Relaxed structures from a DFT study of interstitial O in amorphous In-Ga-Zn oxide (In:Ga:Zn = 2:3:1)

They can include metastable forms and reference structures, such as a clean host or a free molecule. Learned potentials proposed many of the starting structures, and made any amorphous part.

A periodic cell (Ga36In24O103Zn12), relaxed in r2SCAN:
175
Lattice="13.0269 0 0 0 13.0269 0 0 0 13.0269" pbc="T T T"
O 9.505 1.734 0.034
O 0.791 0.571 0.064
O 6.515 6.319 0.123
Ga 9.544 8.776 0.211
Ga 3.886 9.775 0.209
O 11.246 9.629 0.433
Ga 9.924 0.045 0.538
O 3.2 8.063 0.566
O 5.545 10.681 0.597
O 3.285 0.268 0.793
Ga 1.938 12.013 0.864
O 8.451 12.062 0.944
In 4.351 3.995 1.094
O 6.005 2.601 1.22
Zn 6.786 9.208 1.241
Ga 4.851 12.393 1.153
O 2.438 3.218 1.321
In 9.98 3.348 1.343
Ga 12.619 4.782 1.423
O 0.564 6.41 1.356
O 12.055 2.912 1.457
O 3.366 10.977 1.842
In 12.715 0.925 1.896
O 9.25 8.122 1.909
Ga 6.619 6.233 1.959
O 0.459 11.793 1.972
O 10.766 0.311 2.183
O 10.848 5.152 2.21
Zn 3.866 7.411 2.226
In 12.349 10.065 2.232
O 5.877 7.904 2.393
O 8.179 5.496 2.523
O 6.085 13.011 2.47
O 5.342 5.04 2.642
Ga 7.603 11.893 2.581
Ga 6.709 1.78 2.7
O 8.575 2.433 2.727
Ga 9.721 6.525 2.818
Ga 1.773 3.13 3.009
O 2.881 5.964 3.017
O 0.891 9.017 3.049
O 7.408 10.078 3.013
O 1.169 1.409 3.241
O 0.504 4.441 3.2
In 1.03 6.897 3.373
O 10.673 10.157 3.439
Ga 9.041 9.27 3.634
In 2.623 10.251 3.605
O 3.622 8.448 3.872
Ga 4.093 5.05 4.029
O 12.124 6.64 4.049
Zn 5.596 9.225 4.021
O 8.32 12.737 3.992
In 9.925 1.036 4.075
In 7.975 4.035 4.119
O 6.21 2.73 4.203
O 3.23 3.407 4.192
In 11.791 4.554 4.338
O 9.485 7.596 4.35
O 4.652 10.829 4.602
O 11.271 2.497 4.661
O 12.074 12.692 4.663
O 9.793 4.847 4.918
In 1.206 0.225 4.951
O 1.573 11.227 5.034
O 3.372 0.519 5.125
Zn 11.41 7.969 5.127
Zn 10.922 11.066 5.135
O 7.165 5.504 5.307
O 8.58 2.278 5.546
O 8.748 10.064 5.469
Ga 3.215 2.268 5.644
O 4.328 5.903 5.64
O 1.594 7.185 5.56
Ga 3.422 7.718 5.594
Ga 4.634 12.326 5.592
O 5.33 8.293 5.899
O 6.196 0.152 6.036
Zn 9.014 6.339 5.989
In 7.948 12.041 6.018
O 9.943 12.591 5.994
O 1.429 2.051 6.093
O 11.969 9.635 6.071
O 12.512 12.816 6.126
In 6.619 2.183 6.219
Ga 6.22 6.653 6.319
In 10.218 3.207 6.417
O 12.181 4.376 6.612
In 0.994 10.004 6.618
O 2.967 9.214 6.693
O 10.713 7.193 6.794
O 4.546 2.705 6.858
O 2.002 4.554 6.992
O 7.76 7.491 7.022
Ga 7.994 9.252 6.984
Ga 0.609 3.334 7.116
Ga 4.757 9.732 7.118
O 6.571 10.45 7.143
Ga 1.472 6.313 7.173
Ga 11.056 0.112 7.312
O 4.281 11.631 7.379
In 4.042 4.829 7.603
O 9.441 4.692 7.748
O 10.915 1.82 7.834
O 5.881 5.766 7.928
O 1.209 11.676 7.92
O 3.099 6.733 8
In 11.067 8.901 7.95
O 7.097 2.778 8.193
In 11.282 5.746 8.193
O 8.101 12.614 8.181
O 0.203 6.715 8.398
O 9.178 9.647 8.369
Zn 6.144 11.895 8.548
Ga 2.904 12.126 8.514
O 2.87 0.973 8.638
O 12.975 9.45 8.637
Ga 4.499 1.933 8.68
O 11.204 11.883 8.677
O 4.856 8.942 8.848
O 0.402 2.865 8.873
Ga 8.23 4.039 8.951
O 5.591 0.628 9.233
Ga 12.933 11.487 9.239
O 4.121 3.601 9.298
Ga 3.613 7.71 9.452
In 7.609 1.163 9.608
Ga 1.446 1.571 9.643
Zn 11.162 2.625 9.556
Ga 6.395 6.402 9.567
O 10.785 7.43 9.572
In 9.2 11.422 9.573
Ga 0.391 7.962 9.769
O 9.207 2.718 9.944
O 11.513 4.689 9.978
O 0.402 0.117 10.122
O 7.207 7.965 10.127
O 3.146 11.316 10.074
O 7.643 5.232 10.225
O 6.768 10.905 10.213
Zn 9.136 8.307 10.272
O 2.147 8.506 10.268
O 4.666 6.426 10.377
Ga 5.944 9.307 10.356
O 1.684 5.437 10.94
O 10.1 10.03 10.904
Ga 1.974 10.287 10.92
O 0.089 10.656 10.941
In 0.198 3.906 11.037
O 8.559 12.817 10.996
In 3.452 4.353 11.077
O 1.88 2.554 11.158
O 11.922 2.202 11.269
O 7.067 2.381 11.336
In 11.271 6.301 11.44
O 12.96 7.599 11.498
Ga 12.57 0.585 11.723
O 4.774 8.923 11.713
Ga 8.811 2.801 11.756
Ga 11.521 10.58 11.907
O 9.541 7.274 12.1
Zn 8.081 5.836 12.152
In 7.255 11.592 12.209
O 4.291 2.812 12.278
Zn 4.856 7.036 12.362
O 11.277 12.4 12.389
Ga 5.837 1.843 12.539
O 12.322 4.938 12.614
O 5.812 0.043 12.663
O 9.192 4.345 12.653
In 1.631 6.704 12.66
O 2.295 10.605 12.661
O 7.948 9.579 12.8
Zn 2.495 1.813 12.922
O 3.649 5.529 12.856

A periodic cell (Ga36In24O103Zn12), relaxed in HSE06:
175
Lattice="13.0269 0 0 0 13.0269 0 0 0 13.0269" pbc="T T T"
O 9.512 1.729 0.034
O 0.781 0.579 0.079
O 6.529 6.341 0.132
Ga 9.546 8.772 0.21
Ga 3.875 9.755 0.205
O 11.247 9.628 0.42
Ga 9.934 0.05 0.551
O 3.199 8.036 0.554
O 5.521 10.669 0.608
O 3.286 0.228 0.785
Ga 1.94 11.981 0.876
O 8.456 12.076 0.936
In 4.354 3.977 1.085
Ga 4.862 12.382 1.143
O 5.996 2.593 1.213
Zn 6.789 9.226 1.247
O 2.463 3.191 1.342
In 9.974 3.343 1.339
Ga 12.593 4.782 1.426
O 0.568 6.387 1.353
O 12.035 2.911 1.451
In 12.714 0.931 1.898
O 9.26 8.122 1.905
O 3.335 10.943 1.85
O 0.438 11.782 1.947
Ga 6.601 6.237 1.962
O 10.771 0.33 2.191
O 10.83 5.152 2.218
Zn 3.861 7.415 2.232
In 12.348 10.058 2.216
O 5.874 7.911 2.398
O 8.153 5.509 2.549
O 6.095 13.016 2.455
O 5.306 5.053 2.625
Ga 7.615 11.905 2.575
Ga 6.706 1.791 2.698
O 8.568 2.45 2.725
Ga 9.7 6.524 2.812
Ga 1.768 3.122 3.014
O 2.862 5.981 3.033
O 0.875 9.011 3.042
O 7.433 10.091 3.004
O 1.156 1.403 3.249
O 0.483 4.414 3.188
In 1.022 6.9 3.368
O 10.688 10.159 3.432
Ga 9.055 9.281 3.63
In 2.608 10.242 3.615
O 3.611 8.455 3.878
Ga 4.072 5.055 4.028
Zn 5.577 9.226 4.025
O 8.328 12.749 3.986
In 9.907 1.06 4.067
In 7.979 4.04 4.133
O 12.15 6.617 4.073
O 6.222 2.731 4.207
O 3.221 3.411 4.199
In 11.789 4.55 4.343
O 9.506 7.606 4.338
O 4.645 10.836 4.603
O 11.247 2.504 4.661
O 12.103 12.694 4.706
O 9.796 4.847 4.925
In 1.223 0.231 4.96
O 1.57 11.232 5.034
O 3.381 0.522 5.143
Zn 11.421 7.957 5.13
Zn 10.947 11.07 5.126
O 7.171 5.509 5.313
O 8.575 2.297 5.545
O 8.743 10.075 5.462
Ga 3.225 2.273 5.648
O 4.327 5.899 5.637
O 1.605 7.17 5.562
Ga 3.417 7.717 5.594
Ga 4.641 12.324 5.6
O 5.317 8.29 5.903
O 6.21 0.148 6.021
Zn 9.015 6.354 5.977
In 7.962 12.047 6.009
O 9.952 12.594 5.985
O 1.443 2.058 6.093
O 11.986 9.631 6.074
O 12.518 12.862 6.129
In 6.623 2.173 6.219
Ga 6.22 6.656 6.316
In 10.214 3.213 6.417
O 12.188 4.366 6.61
In 0.999 10.02 6.626
O 2.959 9.217 6.688
O 10.721 7.188 6.8
O 4.553 2.707 6.863
O 2.01 4.553 7.016
O 7.758 7.509 6.998
Ga 7.996 9.266 6.98
Ga 0.618 3.333 7.12
Ga 4.752 9.731 7.119
O 6.567 10.449 7.136
Ga 1.481 6.311 7.174
Ga 11.056 0.128 7.301
O 4.277 11.63 7.382
In 4.046 4.839 7.61
O 10.888 1.827 7.832
O 9.467 4.682 7.767
O 5.875 5.78 7.925
In 11.073 8.89 7.942
O 1.219 11.664 7.937
O 3.101 6.732 8.003
O 7.127 2.775 8.179
In 11.295 5.745 8.191
O 8.104 12.608 8.172
O 9.198 9.659 8.35
O 0.21 6.72 8.392
Ga 2.91 12.131 8.526
O 12.961 9.453 8.634
Zn 6.156 11.889 8.553
O 2.868 0.975 8.658
Ga 4.489 1.938 8.679
O 11.211 11.913 8.675
O 0.397 2.851 8.867
O 4.85 8.956 8.85
Ga 8.242 4.036 8.956
O 5.601 0.642 9.203
Ga 12.929 11.495 9.241
O 4.119 3.607 9.3
Ga 3.617 7.717 9.446
In 7.611 1.164 9.593
Zn 11.155 2.636 9.553
Ga 6.395 6.405 9.563
O 10.797 7.434 9.566
In 9.221 11.433 9.551
Ga 1.436 1.571 9.652
Ga 0.396 7.972 9.756
O 9.2 2.719 9.962
O 11.53 4.706 9.978
O 0.405 0.115 10.136
O 7.21 7.97 10.111
O 3.133 11.335 10.089
O 7.637 5.231 10.217
O 2.148 8.524 10.238
O 6.753 10.901 10.226
Zn 9.145 8.317 10.268
O 4.671 6.442 10.366
Ga 5.94 9.301 10.36
O 10.101 10.05 10.889
Ga 1.969 10.29 10.917
O 0.082 10.655 10.934
O 1.676 5.407 10.984
O 8.552 12.81 10.963
In 0.178 3.902 11.061
In 3.428 4.313 11.085
O 1.864 2.554 11.166
O 11.931 2.198 11.257
O 7.059 2.352 11.334
In 11.295 6.325 11.426
O 12.988 7.588 11.486
Ga 12.574 0.587 11.731
O 4.779 8.915 11.718
Ga 8.79 2.786 11.767
Ga 11.515 10.59 11.902
Zn 8.086 5.837 12.15
O 9.56 7.276 12.091
In 7.276 11.597 12.195
O 4.282 2.782 12.277
Zn 4.861 7.016 12.349
O 11.279 12.405 12.394
Ga 5.831 1.824 12.536
O 12.284 4.942 12.618
O 5.826 0.026 12.663
O 9.14 4.32 12.682
In 1.637 6.687 12.672
O 2.289 10.585 12.66
O 3.668 5.495 12.841
O 7.961 9.596 12.808
Zn 2.491 1.792 12.936

A periodic cell (Ga36In24O103Zn12, charge -1, net moment 1 μB), relaxed in r2SCAN:
175
Lattice="13.0269 0 0 0 13.0269 0 0 0 13.0269" pbc="T T T"
O 0.785 0.577 0.078
O 6.496 6.326 0.141
Ga 9.553 8.793 0.205
Ga 3.896 9.766 0.222
Ga 9.863 0.076 0.373
O 11.252 9.645 0.435
O 3.22 8.044 0.57
O 5.553 10.679 0.604
O 3.285 0.259 0.786
Ga 1.945 11.999 0.849
O 8.441 12.065 0.896
In 4.35 3.993 1.095
O 6.013 2.606 1.202
Ga 4.854 12.392 1.162
O 2.438 3.224 1.334
In 10.01 3.303 1.309
Zn 6.812 9.216 1.272
Ga 12.612 4.766 1.422
O 0.565 6.388 1.354
O 12.085 2.9 1.458
O 9.308 8.154 1.914
O 3.381 10.975 1.852
O 0.445 11.742 1.894
O 10.682 0.436 2.001
In 12.698 0.851 1.953
Ga 6.612 6.244 1.98
O 10.838 5.138 2.204
Zn 3.862 7.413 2.246
In 12.35 10.031 2.24
O 5.882 7.92 2.419
O 8.176 5.531 2.541
O 6.109 13.018 2.459
O 5.335 5.04 2.645
Ga 7.643 11.916 2.559
Ga 6.74 1.791 2.678
O 8.585 2.456 2.707
Ga 9.734 6.549 2.811
Ga 1.755 3.113 3.016
O 2.884 5.957 3.025
O 0.916 8.991 3.021
O 7.452 10.105 3.003
O 1.198 1.388 3.243
O 0.504 4.447 3.218
In 1.024 6.879 3.375
O 10.753 10.13 3.556
In 2.619 10.263 3.619
Ga 9.073 9.326 3.707
O 3.619 8.454 3.879
In 10.032 0.992 4.03
Ga 4.082 5.021 4.035
O 12.096 6.664 4.021
Zn 5.592 9.23 4.042
O 8.374 12.757 3.964
In 7.993 4.032 4.112
O 12.024 12.808 4.113
O 6.21 2.731 4.176
O 3.212 3.384 4.211
In 11.78 4.573 4.339
O 9.464 7.609 4.355
O 4.64 10.824 4.629
O 11.285 2.519 4.676
O 9.791 4.852 4.926
In 0.968 0.229 4.997
O 1.486 11.222 4.985
Zn 11.404 8.021 5.095
Zn 11.308 11.259 5.12
O 3.286 0.457 5.184
O 7.158 5.481 5.318
O 8.57 2.278 5.538
O 1.597 7.147 5.548
O 8.664 10.066 5.492
Ga 3.156 2.209 5.643
O 4.325 5.886 5.638
Ga 3.412 7.708 5.591
Ga 4.619 12.331 5.615
O 5.323 8.275 5.906
O 6.221 0.122 6.017
Zn 9.009 6.352 5.975
In 8.043 12.077 5.997
O 10.051 12.629 5.968
O 1.36 2.058 6.093
O 12.008 9.63 6.076
In 6.604 2.169 6.185
Ga 6.218 6.638 6.323
In 10.204 3.192 6.415
O 12.656 12.541 6.459
O 12.164 4.397 6.623
In 1.002 10.067 6.644
O 2.957 9.213 6.676
O 4.518 2.68 6.836
O 10.716 7.197 6.769
O 1.984 4.554 7.004
O 7.753 7.48 7.036
Ga 7.957 9.249 7.007
Ga 0.581 3.348 7.128
Ga 4.742 9.725 7.123
Ga 1.456 6.315 7.178
O 6.54 10.423 7.188
Ga 11.153 0.105 7.343
O 4.289 11.626 7.402
In 4.027 4.814 7.583
O 9.421 4.691 7.738
O 10.94 1.827 7.835
O 5.869 5.752 7.933
In 11.043 8.902 7.921
O 3.092 6.726 7.993
O 1.35 11.526 8.114
O 7.053 2.769 8.177
In 11.262 5.754 8.185
O 8.129 12.609 8.176
O 0.193 6.729 8.404
O 9.162 9.641 8.387
Zn 6.176 11.885 8.522
Ga 3.005 12.134 8.627
O 2.896 0.977 8.665
Ga 4.531 1.941 8.664
O 12.9 9.46 8.672
O 11.186 11.914 8.777
O 0.419 2.883 8.89
Ga 8.184 4.047 8.914
O 4.828 8.929 8.855
O 5.598 0.609 9.219
O 4.129 3.601 9.291
Ga 12.926 11.483 9.268
Ga 3.589 7.694 9.453
In 7.612 1.156 9.604
Ga 1.46 1.58 9.644
Zn 11.131 2.625 9.566
Ga 6.373 6.395 9.573
O 10.761 7.418 9.564
In 9.214 11.419 9.596
Ga 0.363 7.988 9.773
O 9.17 2.735 9.92
O 11.495 4.686 9.967
O 0.425 0.128 10.127
O 7.189 7.956 10.131
O 7.621 5.22 10.226
O 2.133 8.535 10.24
O 6.771 10.891 10.21
O 3.277 11.352 10.202
Zn 9.124 8.31 10.262
Ga 5.923 9.303 10.347
O 4.647 6.421 10.384
O 1.681 5.441 10.926
O 10.098 10.014 10.934
Ga 2.018 10.31 10.918
In 0.188 3.911 11.02
O 0.125 10.666 10.97
O 8.544 12.81 11.017
In 3.439 4.338 11.073
O 1.873 2.564 11.169
O 11.915 2.208 11.266
O 7.012 2.403 11.296
In 11.253 6.294 11.433
O 12.949 7.591 11.499
Ga 12.587 0.6 11.723
Ga 8.735 2.895 11.72
O 4.771 8.921 11.718
Ga 11.542 10.582 11.904
O 9.536 7.287 12.095
Zn 8.068 5.884 12.164
In 7.217 11.565 12.205
O 4.273 2.804 12.284
O 11.262 12.412 12.308
Zn 4.836 7.035 12.373
Ga 5.821 1.837 12.528
O 9.188 4.392 12.648
O 12.316 4.937 12.606
O 5.8 0.041 12.657
In 1.621 6.689 12.659
O 2.296 10.568 12.679
O 7.937 9.56 12.8
Zn 2.467 1.816 12.946
O 3.635 5.515 12.851
O 9.426 1.779 12.975

A periodic cell (Ga36In24O103Zn12, charge -1, net moment 1 μB), relaxed in HSE06:
175
Lattice="13.0269 0 0 0 13.0269 0 0 0 13.0269" pbc="T T T"
O 0.78 0.589 0.08
O 6.513 6.346 0.149
Ga 9.555 8.785 0.207
Ga 3.888 9.746 0.215
Ga 9.893 0.078 0.418
O 11.251 9.647 0.426
O 3.218 8.017 0.559
O 5.534 10.669 0.609
O 3.288 0.219 0.781
Ga 1.952 11.964 0.865
O 8.45 12.082 0.892
In 4.353 3.975 1.086
Ga 4.868 12.381 1.149
O 6.005 2.599 1.198
In 9.988 3.317 1.314
Zn 6.816 9.235 1.277
O 12.051 2.908 1.449
O 2.466 3.193 1.355
Ga 12.584 4.772 1.423
O 0.57 6.371 1.351
In 12.711 0.882 1.926
O 9.308 8.149 1.909
O 3.356 10.938 1.857
O 0.428 11.748 1.877
O 10.716 0.418 2.037
Ga 6.597 6.245 1.984
O 10.82 5.149 2.211
Zn 3.858 7.41 2.248
In 12.348 10.041 2.228
O 5.881 7.926 2.424
O 6.12 13.025 2.444
O 5.298 5.055 2.629
O 8.154 5.535 2.561
Ga 7.654 11.928 2.554
Ga 6.736 1.801 2.68
O 8.577 2.471 2.708
Ga 9.708 6.548 2.807
Ga 1.753 3.11 3.022
O 2.863 5.969 3.039
O 0.895 8.991 3.013
O 7.482 10.12 2.991
O 0.481 4.421 3.2
O 1.173 1.391 3.254
In 1.018 6.886 3.369
O 10.765 10.133 3.546
In 2.608 10.25 3.623
Ga 9.086 9.338 3.703
O 3.605 8.453 3.882
In 10.027 1.002 4.035
Ga 4.061 5.027 4.035
Zn 5.566 9.222 4.049
O 8.377 12.774 3.96
In 7.996 4.035 4.131
O 12.128 6.638 4.051
O 12.026 12.801 4.144
O 6.221 2.734 4.184
O 3.202 3.39 4.218
In 11.78 4.569 4.345
O 9.49 7.622 4.343
O 4.634 10.829 4.622
O 11.26 2.527 4.675
O 9.794 4.854 4.931
In 0.988 0.233 5.005
O 1.498 11.229 4.979
Zn 11.419 8.001 5.105
Zn 11.291 11.239 5.14
O 3.295 0.464 5.196
O 7.166 5.504 5.307
O 8.56 2.303 5.544
O 1.607 7.13 5.55
O 8.66 10.083 5.486
Ga 3.163 2.215 5.648
O 4.323 5.88 5.638
Ga 3.404 7.707 5.595
Ga 4.619 12.325 5.619
O 5.304 8.271 5.911
O 6.226 0.12 5.999
Zn 9.009 6.371 5.961
In 8.046 12.086 5.988
O 10.045 12.638 5.965
O 1.371 2.065 6.096
O 12.027 9.617 6.086
In 6.605 2.157 6.189
Ga 6.217 6.644 6.32
In 10.2 3.198 6.415
O 12.655 12.553 6.426
O 12.172 4.391 6.622
In 1.003 10.098 6.642
O 2.944 9.217 6.67
O 4.522 2.683 6.843
O 10.718 7.192 6.779
O 1.99 4.555 7.03
O 7.749 7.501 7.012
Ga 7.958 9.266 7.003
Ga 0.589 3.349 7.134
Ga 4.731 9.722 7.128
Ga 1.461 6.315 7.18
O 6.528 10.417 7.184
Ga 11.174 0.121 7.317
O 4.282 11.625 7.405
In 4.028 4.825 7.591
O 10.937 1.834 7.821
O 9.445 4.677 7.758
O 5.862 5.765 7.927
In 11.048 8.888 7.921
O 3.092 6.727 7.997
O 1.356 11.507 8.134
O 7.083 2.767 8.167
In 11.273 5.751 8.183
O 8.119 12.601 8.162
O 0.196 6.74 8.398
O 9.181 9.656 8.365
Zn 6.181 11.875 8.532
Ga 3.004 12.135 8.635
O 2.888 0.977 8.681
Ga 4.512 1.944 8.663
O 12.879 9.467 8.681
O 11.195 11.946 8.764
O 0.417 2.876 8.888
Ga 8.201 4.039 8.926
O 4.82 8.941 8.86
O 5.602 0.625 9.191
O 4.125 3.607 9.293
Ga 12.92 11.486 9.267
Ga 3.592 7.701 9.45
In 7.607 1.155 9.586
Zn 11.132 2.633 9.553
Ga 6.374 6.397 9.566
O 10.762 7.416 9.559
In 9.239 11.436 9.564
Ga 1.449 1.581 9.653
Ga 0.371 8.001 9.762
O 9.172 2.726 9.934
O 11.515 4.702 9.967
O 0.425 0.125 10.135
O 7.19 7.96 10.115
O 7.615 5.219 10.216
O 2.134 8.553 10.217
O 6.75 10.888 10.226
O 3.264 11.372 10.217
Zn 9.13 8.323 10.264
O 4.652 6.434 10.373
Ga 5.92 9.297 10.353
O 10.102 10.038 10.912
Ga 2.011 10.318 10.914
In 0.173 3.908 11.042
O 1.676 5.414 10.97
O 0.118 10.672 10.969
O 8.534 12.805 10.97
In 3.42 4.303 11.08
O 11.927 2.204 11.249
O 1.863 2.564 11.174
O 7.02 2.372 11.301
In 11.278 6.318 11.416
O 12.976 7.583 11.488
Ga 12.588 0.599 11.723
Ga 8.738 2.857 11.732
O 4.777 8.909 11.725
Ga 11.534 10.592 11.9
O 9.554 7.285 12.09
Zn 8.075 5.875 12.16
In 7.245 11.574 12.19
O 4.27 2.777 12.281
O 11.266 12.418 12.322
Zn 4.845 7.013 12.361
Ga 5.821 1.823 12.527
O 12.285 4.945 12.607
O 5.818 0.028 12.657
O 9.139 4.357 12.671
In 1.627 6.676 12.669
O 2.292 10.55 12.677
O 3.656 5.482 12.837
O 7.956 9.581 12.808
Zn 2.475 1.793 12.953
O 9.453 1.767 12.991

A periodic cell (Ga36In24O103Zn12, charge -1, net moment 1 μB), relaxed in HSE06:
175
Lattice="13.0269 0 0 0 13.0269 0 0 0 13.0269" pbc="T T T"
O 6.506 6.347 0.117
Ga 9.501 8.843 0.065
O 0.699 0.57 0.182
O 11.241 9.626 0.323
Ga 9.848 0.041 0.389
O 3.216 8.029 0.454
O 3.261 0.219 0.618
O 5.351 10.581 0.631
Ga 1.916 11.984 0.864
O 8.419 12.034 0.912
In 4.324 3.944 1.066
O 5.956 2.537 1.202
Zn 6.723 9.19 1.243
Ga 4.749 12.325 1.212
In 10.034 3.251 1.305
O 0.596 6.329 1.318
O 2.429 3.19 1.377
Ga 12.576 4.756 1.413
O 12.08 2.896 1.513
O 9.287 8.19 1.804
Ga 6.548 6.205 1.946
O 0.414 11.669 1.936
O 10.639 0.427 2.013
In 12.667 0.745 2.129
In 12.274 9.976 2.106
O 3.268 11.227 2.068
O 10.822 5.164 2.221
Zn 3.843 7.551 2.2
O 5.844 7.877 2.409
O 8.13 5.534 2.528
O 6.072 12.97 2.486
O 5.322 4.964 2.617
Ga 9.672 6.576 2.648
Ga 7.608 11.88 2.563
Ga 6.694 1.753 2.671
O 8.562 2.414 2.692
O 0.819 8.963 2.949
Ga 1.711 3.067 3.042
O 2.94 6.057 3.003
O 7.395 10.065 2.986
O 0.502 4.452 3.242
In 1.057 6.869 3.324
O 1.158 1.374 3.385
O 10.73 10.121 3.476
In 2.345 10.299 3.6
Ga 9.051 9.303 3.663
O 3.571 8.624 3.828
In 9.963 0.899 4.022
In 8.001 3.997 4.05
Ga 4.059 5.021 3.996
O 12.18 6.722 4.049
Zn 5.575 9.27 4.016
O 8.371 12.631 4.004
O 6.251 2.697 4.195
O 3.182 3.394 4.214
O 9.501 7.563 4.247
O 11.998 12.999 4.26
In 11.84 4.724 4.391
O 11.203 2.58 4.556
O 9.846 4.677 4.931
Zn 11.414 8.105 5.031
Zn 11.294 11.267 5.009
O 4.795 10.737 5.053
O 1.389 11.246 5.114
In 0.829 0.226 5.246
O 3.291 0.443 5.245
O 7.272 5.427 5.325
O 8.694 10 5.45
O 8.646 2.186 5.509
O 1.672 7.104 5.484
Ga 3.435 7.759 5.523
Ga 3.155 2.203 5.631
O 4.378 5.851 5.595
Ga 4.647 12.4 5.729
O 5.34 8.217 5.819
Zn 9.043 6.345 5.899
O 6.282 0.143 6.045
O 12.005 9.701 6.029
In 8.055 12 6.045
O 10.096 12.531 6.035
O 1.366 2.064 6.151
In 6.661 2.16 6.191
Ga 6.232 6.591 6.259
In 10.167 3.166 6.49
O 12.15 4.334 6.596
O 2.958 9.217 6.639
O 10.745 7.163 6.695
O 4.526 2.669 6.833
In 1.032 10.106 6.811
Ga 4.777 9.824 6.908
O 2.003 4.564 6.98
O 7.769 7.449 6.957
Ga 7.982 9.208 6.978
Ga 1.509 6.338 7.135
Ga 0.611 3.377 7.171
O 6.633 10.434 7.169
O 12.886 12.546 7.157
Ga 11.134 0.037 7.438
O 4.363 11.687 7.524
In 4.04 4.826 7.563
O 10.922 1.803 7.841
O 9.45 4.685 7.764
In 11.051 8.895 7.832
O 5.901 5.711 7.878
O 3.122 6.732 7.962
O 7.135 2.76 8.144
In 11.293 5.761 8.164
O 8.138 12.612 8.196
O 0.239 6.66 8.379
O 9.194 9.622 8.35
O 12.904 9.358 8.541
Zn 6.205 11.895 8.519
O 1.629 11.185 8.563
Ga 4.512 1.953 8.652
O 4.85 8.994 8.717
O 2.904 0.96 8.751
O 0.432 2.914 8.916
Ga 8.205 4.048 8.939
Ga 3.191 12.134 8.865
O 11.09 11.95 8.952
Ga 12.953 11.745 9.111
O 5.604 0.65 9.22
O 4.101 3.613 9.274
Ga 3.624 7.782 9.37
Ga 6.362 6.376 9.518
O 10.777 7.415 9.5
In 7.615 1.15 9.611
Zn 11.102 2.62 9.585
In 9.154 11.377 9.626
Ga 1.465 1.62 9.68
Ga 0.418 7.989 9.702
O 9.146 2.736 9.968
O 11.489 4.702 9.952
O 7.2 7.946 10
O 0.455 0.185 10.199
O 7.593 5.211 10.22
Zn 9.126 8.269 10.164
O 2.157 8.593 10.177
Ga 5.95 9.299 10.199
O 6.803 10.884 10.188
O 4.644 6.449 10.294
O 3.444 11.404 10.475
Ga 1.949 10.422 10.801
O 0.062 10.705 10.817
O 1.654 5.407 10.973
O 9.987 9.969 11.009
O 8.504 12.793 11.027
In 0.138 3.923 11.056
In 3.395 4.286 11.068
O 1.833 2.593 11.214
O 11.909 2.209 11.272
O 6.976 2.33 11.325
In 11.282 6.348 11.383
O 12.989 7.587 11.431
O 4.816 8.856 11.567
Ga 12.556 0.609 11.787
Ga 8.675 2.85 11.768
Ga 11.533 10.593 11.79
O 9.524 7.272 12.032
Zn 8.078 5.86 12.152
In 7.197 11.56 12.197
O 4.251 2.766 12.272
Zn 4.86 6.969 12.275
O 11.236 12.393 12.308
Ga 5.759 1.752 12.531
O 12.203 4.941 12.608
In 1.637 6.701 12.63
O 9.082 4.328 12.732
O 2.214 10.527 12.67
O 5.796 12.989 12.735
O 3.669 5.468 12.809
O 7.84 9.577 12.785
Ga 3.863 9.709 12.931
O 9.449 1.743 12.97
Zn 2.39 1.801 12.973
